Crystal record: ScAu2Ga4 (R-3m)

ScAu2Ga4 was built from ScIr2Ga4 (R-3m; itself a constructed crystal) by replacing Ir by Au.

Method
r2SCAN: meta-GGA DFT, gave the structure
PBEsol: plane-wave DFT, relaxed for itself
SevenNet-0: machine-learned potential, relaxed for itself

Computing times, on virtual CPUs of a shared AMD EPYC server
Method | k-points | One run
r2SCAN | 11×11×11 | 86 s on 1 CPU
PBEsol | 11×11×11 | 50 s on 1 CPU
r2SCAN+SOC | 11×11×11 | 2 min on 2 CPUs
HSE06 | 9×9×9 | 67 s on 12 CPUs
HSE12s | 9×9×9 | 69 s on 12 CPUs
SevenNet-0 | n/a | under 1 s on 1 CPU
One run is the wall time to compute the 7-atom cell from scratch, at fixed geometry with those k-points, plus any analysis of its bands, orbitals and charges, which differs between methods.

The density of states is a broadened average over interpolated bands, and can be 20% or more from the value at the Fermi level itself.

Structure
The crystal is trigonal (R-3m). Its primitive cell in fractional coordinates:
a, b, c = 4.35, 4.35, 8.058 Å; α, β, γ = 90°, 105.66°, 120°
Sc 0 0 0
Ga 0.2639 0.1319 0.3958
Ga 0.7361 0.8681 0.6042
Ga 0.7792 0.3896 0.1688
Ga 0.2208 0.6104 0.8312
Au 0.4906 0.2453 0.7359
Au 0.5094 0.7547 0.2641

Stability
At 0 K, PBEsol finds an imaginary vibration in a supercell of 448 atoms, which may only come from too few k-points.

Properties
Property | Method and value
Formation energy (eV/atom) | r2SCAN gives −0.407, PBEsol gives −0.435, SevenNet-0 gives −0.426
Volume per atom (Å³) | r2SCAN gives 17.93, PBEsol gives 17.63, SevenNet-0 gives 18.50
Bulk modulus (GPa) | PBEsol gives 102
Density of states at E_F (states/eV per atom) | r2SCAN gives 0.27, PBEsol gives 0.29
Shear modulus (GPa) | PBEsol gives 28
Debye temperature from elasticity (K) | PBEsol gives 219
Highest phonon at Γ (cm⁻¹) | PBEsol gives 237, SevenNet-0 gives 173

It has no band gap in r2SCAN, and the states at the Fermi level are mainly Ga p and Sc d. It has none in HSE06 or HSE12s either.